Relaxed structures from a DFT study of Zn on Ga's site at the As core of the 30° Shockley partial in GaAs (F-43m)

They can include metastable forms and reference structures, such as a clean host or a free molecule. Learned potentials proposed many of the starting structures, and made any amorphous part.

The defect in the dipole's cell (As288Ga287Zn, charge -1), relaxed in r2SCAN:
576
Lattice="21.4436 -19.6645 0.9696 20.3312 19.6645 -0.8532 0 0 16.0337" pbc="T T T"
As 12.494 9.413 -0.363
Ga 28.723 10.228 -0.285
As 17.192 6.129 -0.185
As 24.149 6.121 -0.152
Ga 19.51 6.938 -0.152
Ga 26.455 6.937 -0.205
As 19.487 9.393 -0.164
As 26.426 9.388 -0.209
Ga 14.829 10.217 -0.235
Ga 21.803 10.206 -0.158
As 14.856 12.679 -0.207
As 21.909 2.85 -0.072
Ga 17.244 3.675 -0.119
Ga 24.213 3.669 -0.098
As 21.805 12.661 -0.123
Ga 17.188 13.489 -0.133
Ga 24.115 13.478 -0.149
As 24.139 15.931 -0.076
Ga 15.188 0.391 0.041
Ga 22.02 0.397 0.046
As 17.253 15.945 -0.047
Ga 19.584 16.778 -0.02
Ga 26.859 -2.857 0.237
As 12.958 -0.445 0.18
Ga 12.992 -2.884 0.283
As 31.643 -3.582 0.394
Ga 10.732 -6.29 0.473
Ga 31.623 -6.064 0.494
As 10.764 -3.887 0.485
As 8.394 -7.005 0.598
Ga 6.103 -2.896 0.723
Ga 34 -2.805 0.86
As 6.134 -0.425 0.856
Ga 3.903 0.442 0.963
As 41.226 -0.423 1.098
Ga 38.937 0.412 1.16
As 4.223 2.884 1.203
As 34.162 -0.363 1.278
Ga 6.592 3.677 1.271
As 6.642 6.14 1.369
Ga 34.489 3.749 1.505
As 34.527 6.191 1.536
Ga 8.987 6.933 1.555
Ga 11.328 10.257 1.615
As 11.411 2.797 1.665
As 32.189 2.996 1.675
As 13.69 6.136 1.717
Ga 29.907 6.999 1.672
As 29.892 9.437 1.695
As 9.62 -0.605 1.787
Ga 13.699 3.673 1.784
Ga 27.677 3.679 1.85
As 27.621 6.135 1.79
Ga 16.012 6.947 1.803
As 16.001 9.405 1.783
As 22.959 9.386 1.842
Ga 18.325 10.214 1.837
Ga 25.268 10.2 1.804
As 25.261 12.65 1.835
As 18.424 2.853 1.909
As 25.38 2.856 1.91
Ga 20.735 3.666 1.919
As 20.675 6.12 1.86
Ga 22.987 6.933 1.852
As 18.341 12.67 1.874
Ga 20.66 13.488 1.893
As 23.217 -0.421 2.048
As 30.042 -0.406 1.954
Ga 25.517 0.403 2.009
As 20.712 15.943 1.977
Ga 23.029 16.774 1.958
As 16.264 -0.413 2.116
Zn 11.787 0.416 2.114
Ga 18.558 0.403 2.071
As 18.731 -16.789 2.208
Ga 21.044 -15.959 2.175
As 21.041 -3.686 2.191
Ga 16.397 -2.863 2.22
Ga 23.352 -2.871 2.192
As 21.109 -13.503 2.251
Ga 16.499 -12.668 2.312
Ga 23.43 -12.686 2.261
As 16.503 -10.219 2.336
As 23.452 -10.229 2.289
Ga 18.812 -9.404 2.291
Ga 25.777 -9.415 2.332
As 18.788 -6.953 2.275
As 25.768 -6.957 2.306
Ga 21.1 -6.138 2.258
As 14.106 -3.696 2.311
As 28.051 -3.677 2.284
Ga 30.372 -2.819 2.32
Ga 14.154 -6.144 2.354
Ga 28.093 -6.133 2.377
Ga 9.546 -2.978 2.403
Ga 32.17 0.656 2.376
As 30.449 -10.253 2.482
Ga 11.876 -9.434 2.468
As 11.862 -6.994 2.498
As 32.793 -6.93 2.534
Ga 7.232 -6.199 2.616
As 7.25 -3.762 2.671
Ga 7.527 0.382 2.729
Ga 35.135 -6.147 2.756
As 35.191 -3.69 2.842
Ga 37.547 -2.889 2.937
As 2.835 -0.425 2.975
Ga 0.553 0.419 3.036
As 37.791 -0.435 3.146
Ga 35.508 0.368 3.243
As 7.803 2.811 3.258
As 35.617 2.857 3.46
Ga 10.182 3.592 3.576
As 10.16 6.081 3.596
Ga 33.379 6.992 3.561
As 12.494 9.409 3.648
Ga 31.083 3.849 3.689
As 31.05 6.263 3.68
Ga 12.49 6.932 3.693
Ga 28.736 10.227 3.72
As 14.91 2.844 3.83
As 28.84 2.862 3.841
As 17.184 6.121 3.823
Ga 26.462 6.948 3.8
As 19.488 9.391 3.843
As 26.431 9.399 3.798
Ga 14.825 10.222 3.775
As 14.847 12.685 3.805
As 21.913 2.852 3.932
Ga 17.231 3.662 3.889
Ga 24.214 3.669 3.908
As 24.157 6.124 3.854
Ga 19.505 6.934 3.857
Ga 21.805 10.208 3.85
As 21.817 12.666 3.885
Ga 17.179 13.489 3.881
Ga 24.131 13.487 3.857
As 24.183 15.945 3.931
Ga 22.055 0.401 4.042
Ga 28.912 0.382 3.979
As 17.235 15.945 3.974
Ga 19.564 16.775 3.995
As 19.763 -0.419 4.063
As 26.626 -0.421 4.057
Ga 15.025 0.392 4.099
As 22.187 -16.784 4.173
Ga 17.579 -15.964 4.231
Ga 24.518 -15.956 4.183
As 17.574 -3.69 4.218
As 24.53 -3.692 4.22
Ga 19.874 -2.87 4.186
As 12.72 -0.444 4.2
As 17.641 -13.505 4.299
As 24.588 -13.499 4.268
Ga 19.952 -12.684 4.264
Ga 26.923 -12.688 4.331
As 19.967 -10.228 4.292
Ga 22.283 -9.412 4.29
As 15.326 -6.963 4.341
As 22.266 -6.957 4.271
Ga 17.629 -6.139 4.281
Ga 24.586 -6.145 4.295
Ga 12.945 -2.862 4.319
Ga 26.847 -2.865 4.253
As 13.05 -10.239 4.439
As 26.953 -10.224 4.351
Ga 15.349 -9.409 4.352
As 29.298 -6.93 4.408
As 31.659 -3.58 4.399
Ga 29.286 -9.404 4.459
Ga 10.671 -6.129 4.488
Ga 31.629 -6.064 4.5
As 10.638 -3.657 4.493
As 8.385 -6.992 4.604
Ga 6.174 -2.901 4.721
As 6.422 -0.438 4.809
Ga 34.04 -2.843 4.853
Ga 4.1 0.414 4.936
Ga 32.256 0.651 4.86
As 41.154 -0.425 5.129
Ga 38.867 0.415 5.202
As 4.254 2.872 5.201
As 34.38 -0.429 5.274
Ga 6.608 3.669 5.251
As 6.65 6.135 5.365
Ga 34.511 3.754 5.485
As 34.535 6.194 5.544
As 32.228 2.976 5.638
Ga 8.989 6.934 5.557
Ga 11.328 10.258 5.623
As 11.383 2.773 5.702
As 13.674 6.109 5.729
Ga 29.902 7.007 5.71
As 29.889 9.443 5.715
Ga 13.715 3.64 5.804
Ga 27.668 3.684 5.828
As 27.616 6.139 5.798
Ga 16.003 6.932 5.81
As 15.995 9.393 5.788
As 22.959 9.386 5.85
Ga 18.322 10.206 5.844
Ga 25.269 10.198 5.814
As 25.259 12.647 5.85
As 30.243 -0.349 5.948
As 18.432 2.854 5.911
As 25.373 2.856 5.918
Ga 20.741 3.667 5.925
As 20.678 6.121 5.867
Ga 22.99 6.933 5.857
As 18.342 12.663 5.878
Ga 20.663 13.486 5.896
Ga 18.591 0.404 6.044
Ga 25.48 0.402 6.047
As 20.719 15.942 5.975
Ga 23.036 16.78 5.951
As 16.306 -0.423 6.063
As 23.191 -0.423 6.075
As 18.717 -16.787 6.221
Ga 21.035 -15.957 6.187
As 21.039 -3.688 6.205
Ga 16.409 -2.873 6.214
Ga 23.349 -2.873 6.204
As 21.104 -13.501 6.261
Ga 16.505 -12.666 6.318
Ga 23.425 -12.679 6.27
As 16.505 -10.217 6.348
As 23.452 -10.222 6.297
Ga 18.813 -9.405 6.303
Ga 25.779 -9.408 6.343
As 18.788 -6.953 6.289
As 25.776 -6.948 6.314
Ga 21.099 -6.14 6.27
As 14.121 -3.718 6.293
As 28.075 -3.657 6.288
Ga 30.401 -2.782 6.318
Ga 11.662 0.365 6.266
Ga 11.877 -9.44 6.442
As 11.865 -7.001 6.437
Ga 14.164 -6.163 6.352
Ga 28.104 -6.119 6.384
As 30.45 -10.253 6.491
As 32.789 -6.93 6.546
Ga 7.231 -6.21 6.634
Ga 9.532 -3.006 6.62
As 7.231 -3.772 6.716
Ga 35.13 -6.146 6.776
As 35.175 -3.686 6.878
As 2.874 -0.417 6.912
Ga 7.364 0.427 6.941
Ga 37.527 -2.877 6.958
Ga 0.586 0.42 6.991
As 37.707 -0.417 7.202
As 9.534 -0.613 7.255
Ga 35.412 0.445 7.334
As 7.763 2.85 7.285
As 35.6 2.902 7.481
Ga 10.159 3.595 7.621
As 10.155 6.079 7.602
Ga 33.372 6.996 7.568
Ga 31.085 3.73 7.675
As 31.069 6.182 7.678
Ga 12.488 6.93 7.704
As 12.493 9.406 7.654
Ga 28.724 10.227 7.731
As 14.945 2.848 7.847
As 28.812 2.886 7.839
As 17.192 6.13 7.831
Ga 26.455 6.937 7.811
As 26.426 9.388 7.808
Ga 14.828 10.214 7.782
As 14.855 12.676 7.81
Ga 28.999 0.442 7.912
As 21.91 2.85 7.943
Ga 17.255 3.676 7.896
Ga 24.214 3.669 7.918
As 24.149 6.122 7.864
Ga 19.512 6.939 7.864
As 19.487 9.393 7.852
Ga 21.804 10.206 7.859
As 21.806 12.661 7.895
Ga 17.187 13.487 7.884
Ga 24.117 13.478 7.867
As 24.141 15.932 7.942
As 26.699 -0.408 8.032
As 17.252 15.943 7.97
Ga 19.584 16.777 7.997
As 19.727 -0.418 8.084
Ga 15.218 0.408 8.073
Ga 22.025 0.397 8.063
As 22.195 -16.784 8.172
Ga 17.58 -15.959 8.247
Ga 24.527 -15.958 8.18
As 17.563 -3.688 8.231
As 24.541 -3.685 8.226
Ga 19.865 -2.869 8.197
As 12.974 -0.458 8.18
As 17.64 -13.502 8.31
As 24.59 -13.502 8.268
Ga 19.952 -12.683 8.275
Ga 26.927 -12.699 8.332
As 19.971 -10.228 8.301
Ga 22.287 -9.41 8.299
As 22.273 -6.955 8.279
Ga 17.62 -6.14 8.292
Ga 24.593 -6.139 8.302
Ga 12.994 -2.918 8.31
Ga 26.86 -2.856 8.253
As 13.029 -10.22 8.447
As 26.953 -10.232 8.357
Ga 15.339 -9.413 8.363
As 15.315 -6.964 8.356
As 29.294 -6.933 8.418
As 31.642 -3.583 8.411
Ga 29.285 -9.408 8.467
Ga 10.734 -6.301 8.488
Ga 31.623 -6.065 8.511
As 10.76 -3.894 8.495
As 8.394 -7.006 8.614
Ga 6.106 -2.901 8.737
Ga 33.999 -2.806 8.877
As 6.147 -0.427 8.873
Ga 3.909 0.44 8.981
As 41.226 -0.424 9.115
Ga 38.936 0.411 9.176
As 4.225 2.883 9.22
As 34.162 -0.364 9.295
Ga 6.59 3.682 9.282
As 6.64 6.142 9.385
Ga 34.489 3.748 9.522
As 34.527 6.19 9.553
Ga 8.987 6.926 9.572
Ga 11.328 10.254 9.632
As 11.427 2.805 9.701
As 32.189 2.996 9.691
As 13.687 6.127 9.736
Ga 29.908 6.998 9.689
As 29.892 9.436 9.712
As 9.588 -0.622 9.782
Ga 13.743 3.667 9.813
As 27.621 6.136 9.807
Ga 16.014 6.942 9.82
As 15.999 9.4 9.8
Ga 25.271 10.203 9.821
As 18.43 2.854 9.926
As 25.38 2.856 9.926
Ga 20.741 3.668 9.936
Ga 27.677 3.679 9.866
As 20.677 6.122 9.877
Ga 22.989 6.935 9.869
As 22.961 9.389 9.859
Ga 18.324 10.211 9.854
As 18.34 12.669 9.891
As 25.265 12.654 9.853
Ga 20.66 13.487 9.91
As 30.042 -0.406 9.971
Ga 25.52 0.403 10.025
As 20.711 15.943 9.993
Ga 23.029 16.774 9.975
As 16.281 -0.417 10.135
As 23.222 -0.42 10.064
Ga 11.773 0.392 10.107
Ga 18.576 0.405 10.088
As 18.731 -16.789 10.225
Ga 21.044 -15.959 10.192
As 21.045 -3.687 10.208
Ga 16.41 -2.87 10.237
Ga 23.356 -2.871 10.209
As 21.108 -13.504 10.268
Ga 16.5 -12.671 10.329
Ga 23.429 -12.686 10.278
As 23.451 -10.229 10.306
Ga 18.813 -9.407 10.308
Ga 25.776 -9.415 10.349
As 18.792 -6.956 10.292
As 25.768 -6.957 10.323
Ga 21.102 -6.14 10.275
As 14.119 -3.706 10.331
As 28.051 -3.676 10.301
Ga 30.372 -2.819 10.337
As 16.505 -10.223 10.353
Ga 14.159 -6.158 10.372
Ga 28.092 -6.132 10.394
Ga 9.563 -3.009 10.429
Ga 32.169 0.656 10.393
As 30.449 -10.259 10.499
Ga 11.878 -9.438 10.485
As 11.863 -6.997 10.515
As 32.792 -6.933 10.551
Ga 7.237 -6.198 10.634
As 7.255 -3.755 10.689
Ga 35.135 -6.149 10.773
Ga 7.499 0.412 10.764
As 35.19 -3.691 10.859
Ga 37.546 -2.889 10.953
As 2.836 -0.425 10.991
Ga 0.553 0.419 11.052
As 37.789 -0.436 11.162
Ga 35.507 0.368 11.26
As 7.801 2.827 11.278
As 35.616 2.857 11.477
Ga 10.181 3.579 11.637
As 10.164 6.07 11.61
Ga 33.379 6.991 11.578
Ga 31.083 3.848 11.707
As 31.05 6.263 11.697
Ga 12.493 6.928 11.716
As 12.494 9.405 11.664
Ga 28.737 10.227 11.737
As 17.187 6.123 11.842
Ga 26.463 6.949 11.817
As 26.432 9.4 11.815
Ga 14.825 10.219 11.792
As 14.846 12.683 11.822
As 14.924 2.85 11.863
As 28.84 2.863 11.858
Ga 17.248 3.666 11.911
Ga 24.217 3.671 11.925
As 24.158 6.125 11.871
Ga 19.508 6.936 11.874
As 19.488 9.392 11.86
Ga 21.806 10.209 11.867
As 21.817 12.666 11.901
Ga 17.178 13.488 11.898
Ga 24.132 13.488 11.875
As 24.184 15.946 11.947
Ga 28.912 0.382 11.996
As 21.915 2.853 11.95
As 17.234 15.944 11.99
Ga 19.563 16.775 12.011
As 19.772 -0.419 12.081
As 26.627 -0.42 12.074
Ga 15.054 0.403 12.108
Ga 22.062 0.402 12.059
As 22.187 -16.784 12.19
Ga 17.579 -15.964 12.248
Ga 24.518 -15.955 12.201
As 17.58 -3.693 12.236
As 24.531 -3.692 12.238
Ga 19.879 -2.871 12.203
As 12.729 -0.432 12.229
As 17.641 -13.506 12.316
As 24.587 -13.499 12.285
Ga 19.952 -12.685 12.281
Ga 26.921 -12.687 12.349
As 19.967 -10.228 12.31
Ga 22.283 -9.412 12.307
As 22.267 -6.957 12.289
Ga 17.633 -6.143 12.297
Ga 24.587 -6.145 12.312
Ga 12.944 -2.88 12.324
Ga 26.848 -2.864 12.27
As 26.952 -10.224 12.367
Ga 15.351 -9.413 12.368
As 15.331 -6.968 12.359
As 29.298 -6.93 12.423
As 31.659 -3.58 12.415
As 13.05 -10.24 12.456
Ga 29.286 -9.403 12.474
Ga 10.674 -6.135 12.508
Ga 31.629 -6.063 12.516
As 10.639 -3.659 12.525
As 8.386 -6.991 12.623
Ga 6.175 -2.9 12.743
As 6.419 -0.436 12.836
Ga 34.04 -2.843 12.87
Ga 32.255 0.651 12.877
Ga 4.095 0.415 12.954
As 41.152 -0.425 13.143
Ga 38.866 0.415 13.218
As 4.253 2.873 13.219
As 34.379 -0.429 13.291
Ga 6.606 3.673 13.285
As 6.65 6.138 13.381
Ga 34.511 3.754 13.502
As 34.535 6.194 13.562
Ga 8.99 6.937 13.572
Ga 11.328 10.26 13.639
As 11.381 2.778 13.742
As 32.228 2.976 13.655
Ga 29.902 7.008 13.727
As 29.89 9.443 13.732
Ga 13.717 3.64 13.837
Ga 27.668 3.684 13.845
As 13.674 6.109 13.751
As 27.616 6.14 13.816
Ga 16.004 6.932 13.83
As 15.996 9.393 13.806
Ga 25.269 10.198 13.831
As 18.435 2.855 13.934
As 25.373 2.856 13.936
Ga 20.743 3.668 13.943
As 20.679 6.121 13.884
Ga 22.99 6.934 13.874
As 22.959 9.386 13.867
Ga 18.322 10.206 13.861
As 25.258 12.647 13.867
As 18.342 12.663 13.895
Ga 20.662 13.486 13.913
As 30.243 -0.349 13.965
As 20.718 15.942 13.99
Ga 23.035 16.781 13.968
As 16.31 -0.423 14.075
As 23.192 -0.423 14.094
Ga 18.594 0.405 14.056
Ga 25.48 0.402 14.065
As 18.717 -16.787 14.238
Ga 21.034 -15.957 14.204
As 21.039 -3.688 14.224
Ga 16.408 -2.874 14.226
Ga 23.349 -2.873 14.222
As 21.104 -13.501 14.278
Ga 16.505 -12.666 14.336
Ga 23.425 -12.678 14.288
As 23.452 -10.222 14.315
Ga 18.813 -9.404 14.32
As 18.788 -6.953 14.307
As 25.776 -6.948 14.331
Ga 21.099 -6.14 14.287
As 14.12 -3.714 14.306
As 28.075 -3.657 14.305
Ga 30.401 -2.782 14.335
Ga 11.641 0.371 14.327
As 16.505 -10.217 14.367
Ga 25.78 -9.408 14.36
Ga 14.164 -6.16 14.363
Ga 28.105 -6.119 14.4
As 30.45 -10.252 14.502
Ga 11.877 -9.439 14.46
As 11.866 -7 14.457
As 32.79 -6.928 14.561
Ga 7.23 -6.21 14.654
As 7.228 -3.773 14.736
Ga 9.526 -2.997 14.654
Ga 35.13 -6.145 14.792
As 35.175 -3.686 14.895
As 2.868 -0.417 14.928
Ga 37.527 -2.877 14.974
Ga 0.582 0.42 15.006
Ga 7.361 0.434 14.969
As 37.707 -0.417 15.218
As 9.516 -0.615 15.296
As 7.772 2.857 15.306
Ga 35.412 0.445 15.351
As 35.6 2.903 15.498
As 10.152 6.097 15.613
Ga 33.372 6.997 15.585
Ga 10.171 3.618 15.675
Ga 31.084 3.73 15.692
As 31.069 6.182 15.695
Ga 12.487 6.938 15.724
Ga 28.998 0.442 15.929
As 14.938 2.842 15.872
As 28.812 2.886 15.856
As 19.72 -0.416 16.101
As 26.699 -0.409 16.05
As 22.194 -16.784 16.188
Ga 24.526 -15.958 16.199
As 17.557 -3.684 16.249
As 24.541 -3.684 16.244
Ga 19.86 -2.867 16.213
Ga 17.58 -15.958 16.264
As 17.64 -13.501 16.327
As 24.591 -13.501 16.285
Ga 19.952 -12.682 16.292
As 19.97 -10.226 16.319
Ga 22.287 -9.409 16.317
As 22.272 -6.954 16.297
Ga 17.617 -6.136 16.308
Ga 24.592 -6.139 16.319
Ga 26.928 -12.698 16.352
As 26.954 -10.232 16.374
Ga 15.338 -9.407 16.379
As 15.311 -6.958 16.373
As 29.294 -6.933 16.434
As 13.028 -10.219 16.465
Ga 29.286 -9.407 16.482
